Relaxed structures: Fm-3m Ag(100) on Im-3 IrAs3(100)

9 cells of Ag(100) on 1 of IrAs3(100), with [01-1] along [001]; the film is strained by −1.9% and −1.9% in the plane and +2.7% along its normal. The learned potential PET-MAD placed the film on the substrate, for up to three pairs of terminations. DFT then relaxed up to 6 Å on each side of the interface, with the rest of the substrate held and the rest of the film rigid, and the same atoms of each slab alone.

The strained slab of Fm-3m Ag(100) alone (Ag54), relaxed in r2SCAN+rVV10:
54
Lattice="8.4924 0 0 0 8.4924 0 0 0 24" pbc="T T F"
Ag 1.432 0.01 6.83
Ag 4.263 0.01 6.83
Ag 7.094 0.01 6.83
Ag 1.432 2.841 6.83
Ag 4.263 2.841 6.83
Ag 7.094 2.841 6.83
Ag 1.432 5.672 6.83
Ag 4.263 5.672 6.83
Ag 7.094 5.672 6.83
Ag 0.017 1.425 8.866
Ag 2.848 1.425 8.866
Ag 5.679 1.425 8.866
Ag 0.017 4.256 8.866
Ag 2.848 4.256 8.866
Ag 5.679 4.256 8.866
Ag 0.017 7.087 8.866
Ag 2.848 7.087 8.866
Ag 5.679 7.087 8.866
Ag 1.433 0.01 10.943
Ag 4.264 0.01 10.943
Ag 7.095 0.01 10.943
Ag 1.433 2.841 10.943
Ag 4.264 2.841 10.943
Ag 7.095 2.841 10.943
Ag 1.433 5.672 10.943
Ag 4.264 5.672 10.943
Ag 7.095 5.672 10.943
Ag 0.018 1.426 13.047
Ag 2.849 1.426 13.047
Ag 5.68 1.426 13.047
Ag 0.018 4.257 13.047
Ag 2.849 4.257 13.047
Ag 5.68 4.257 13.047
Ag 0.018 7.087 13.047
Ag 2.849 7.087 13.047
Ag 5.68 7.087 13.047
Ag 1.43 0.007 15.15
Ag 4.261 0.007 15.15
Ag 7.092 0.007 15.15
Ag 1.43 2.838 15.15
Ag 4.261 2.838 15.15
Ag 7.092 2.838 15.15
Ag 1.43 5.669 15.15
Ag 4.261 5.669 15.15
Ag 7.092 5.669 15.15
Ag 0.014 1.424 17.216
Ag 2.845 1.424 17.216
Ag 5.676 1.424 17.216
Ag 0.014 4.255 17.216
Ag 2.845 4.255 17.216
Ag 5.676 4.255 17.216
Ag 0.014 7.086 17.216
Ag 2.845 7.086 17.216
Ag 5.676 7.086 17.216
